Relaxed structures: NaBiHf2O6

In NaBiHf2O6, every Hf atom was replaced by Ti or Zr. Each began in the structure of NaBiHf2O6, and the atoms and the lattice relaxed within its symmetry.

NaBiHf2O6 (Imm2), relaxed in PBEsol (our DFT code):
{"group": "Imm2", "cell": {"a": 5.76, "b": 7.949, "c": 5.719}, "sites": [["Bi", "2b", 0, 0.5, 0.9527], ["Hf", "4d", 0, 0.247, 0.4897], ["Na", "2a", 0, 0, 0.0003], ["O", "2a", 0, 0, 0.5904], ["O", "2b", 0, 0.5, 0.3898], ["O", "8e", 0.2374, 0.3098, 0.757]]}

NaBiHf2O6 (Imm2), relaxed in vdW-DF3-opt1 (Quantum ESPRESSO):
{"group": "Imm2", "cell": {"a": 5.76, "b": 7.956, "c": 5.72}, "sites": [["Bi", "2b", 0, 0.5, 0.9548], ["Hf", "4d", 0, 0.2471, 0.4903], ["Na", "2a", 0, 0, 0.0026], ["O", "2a", 0, 0, 0.5919], ["O", "2b", 0, 0.5, 0.3889], ["O", "8e", 0.2387, 0.3099, 0.7554]]}

NaBiTi2O6 (Imm2), unstable to distortion according to a learned potential, relaxed in PBEsol (our DFT code):
{"group": "Imm2", "cell": {"a": 5.481, "b": 7.555, "c": 5.507}, "sites": [["Bi", "2b", 0, 0.5, 0.9573], ["Na", "2a", 0, 0, 0.9931], ["O", "2a", 0, 0, 0.5735], ["O", "2b", 0, 0.5, 0.4244], ["O", "8e", 0.2434, 0.2952, 0.7574], ["Ti", "4d", 0, 0.246, 0.4812]]}

NaBiTi2O6 (Imm2), unstable to distortion according to a learned potential, relaxed in vdW-DF3-opt1 (Quantum ESPRESSO):
{"group": "Imm2", "cell": {"a": 5.487, "b": 7.575, "c": 5.508}, "sites": [["Bi", "2b", 0, 0.5, 0.9606], ["Na", "2a", 0, 0, 0.9956], ["O", "2a", 0, 0, 0.5747], ["O", "2b", 0, 0.5, 0.4207], ["O", "8e", 0.2439, 0.2958, 0.7556], ["Ti", "4d", 0, 0.2464, 0.4832]]}

NaBiTi2O6 (Imm2), unstable to distortion according to a learned potential, relaxed in HSE06 (our DFT code) (doubtful: this method may have relaxed the cell to another structure than the given one):
{"group": "Imm2", "cell": {"a": 5.544, "b": 7.625, "c": 5.685}, "sites": [["Bi", "2b", 0, 0.5, 0.8994], ["Na", "2a", 0, 0, 0.9603], ["O", "2a", 0, 0, 0.5505], ["O", "2b", 0, 0.5, 0.5138], ["O", "8e", 0.2468, 0.2739, 0.7683], ["Ti", "4d", 0, 0.2403, 0.4716]]}

NaBiZr2O6 (Imm2), unstable to distortion according to a learned potential, relaxed in PBEsol (our DFT code):
{"group": "Imm2", "cell": {"a": 5.795, "b": 7.978, "c": 5.752}, "sites": [["Bi", "2b", 0, 0.5, 0.9503], ["Na", "2a", 0, 0, 0.0004], ["O", "2a", 0, 0, 0.5929], ["O", "2b", 0, 0.5, 0.3878], ["O", "8e", 0.2365, 0.3117, 0.7578], ["Zr", "4d", 0, 0.2467, 0.4888]]}

NaBiZr2O6 (Imm2), unstable to distortion according to a learned potential, relaxed in vdW-DF3-opt1 (Quantum ESPRESSO):
{"group": "Imm2", "cell": {"a": 5.804, "b": 7.994, "c": 5.758}, "sites": [["Bi", "2b", 0, 0.5, 0.9524], ["Na", "2a", 0, 0, 0.003], ["O", "2a", 0, 0, 0.595], ["O", "2b", 0, 0.5, 0.3859], ["O", "8e", 0.2377, 0.3122, 0.7565], ["Zr", "4d", 0, 0.2467, 0.4891]]}

NaBiZr2O6 (Imm2), unstable to distortion according to a learned potential, relaxed in HSE06 (our DFT code):
{"group": "Imm2", "cell": {"a": 5.794, "b": 7.971, "c": 5.795}, "sites": [["Bi", "2b", 0, 0.5, 0.9395], ["Na", "2a", 0, 0, 0.9965], ["O", "2a", 0, 0, 0.592], ["O", "2b", 0, 0.5, 0.4013], ["O", "8e", 0.2355, 0.3117, 0.759], ["Zr", "4d", 0, 0.2465, 0.4876]]}

NaBiTi2O6 (Imm2), held on the lattice of NaBiHf2O6, relaxed in r2SCAN (our DFT code):
{"group": "Imm2", "cell": {"a": 5.768, "b": 7.956, "c": 5.748}, "sites": [["Bi", "2b", 0, 0.5, 0.8861], ["Na", "2a", 0, 0, 0.959], ["O", "2a", 0, 0, 0.5493], ["O", "2b", 0, 0.5, 0.5133], ["O", "8e", 0.2495, 0.2772, 0.7738], ["Ti", "4d", 0, 0.2348, 0.4688]]}

NaBiTi2O6 (Imm2), held on the lattice of NaBiHf2O6, relaxed in PBEsol (our DFT code):
{"group": "Imm2", "cell": {"a": 5.76, "b": 7.949, "c": 5.719}, "sites": [["Bi", "2b", 0, 0.5, 0.8873], ["Na", "2a", 0, 0, 0.9613], ["O", "2a", 0, 0, 0.5487], ["O", "2b", 0, 0.5, 0.5108], ["O", "8e", 0.249, 0.2768, 0.7733], ["Ti", "4d", 0, 0.2351, 0.4697]]}

NaBiTi2O6 (Imm2), held on the lattice of NaBiHf2O6, relaxed in vdW-DF3-opt1 (Quantum ESPRESSO):
{"group": "Imm2", "cell": {"a": 5.76, "b": 7.956, "c": 5.72}, "sites": [["Bi", "2b", 0, 0.5, 0.89], ["Na", "2a", 0, 0, 0.9636], ["O", "2a", 0, 0, 0.549], ["O", "2b", 0, 0.5, 0.5098], ["O", "8e", 0.2487, 0.2765, 0.7718], ["Ti", "4d", 0, 0.2359, 0.4704]]}

NaBiTi2O6 (Imm2), held on the lattice of NaBiHf2O6, relaxed in HSE06 (our DFT code):
{"group": "Imm2", "cell": {"a": 5.767, "b": 7.954, "c": 5.761}, "sites": [["Bi", "2b", 0, 0.5, 0.8827], ["Na", "2a", 0, 0, 0.956], ["O", "2a", 0, 0, 0.5482], ["O", "2b", 0, 0.5, 0.5154], ["O", "8e", 0.2491, 0.2226, 0.276], ["Ti", "4d", 0, 0.2336, 0.4672]]}
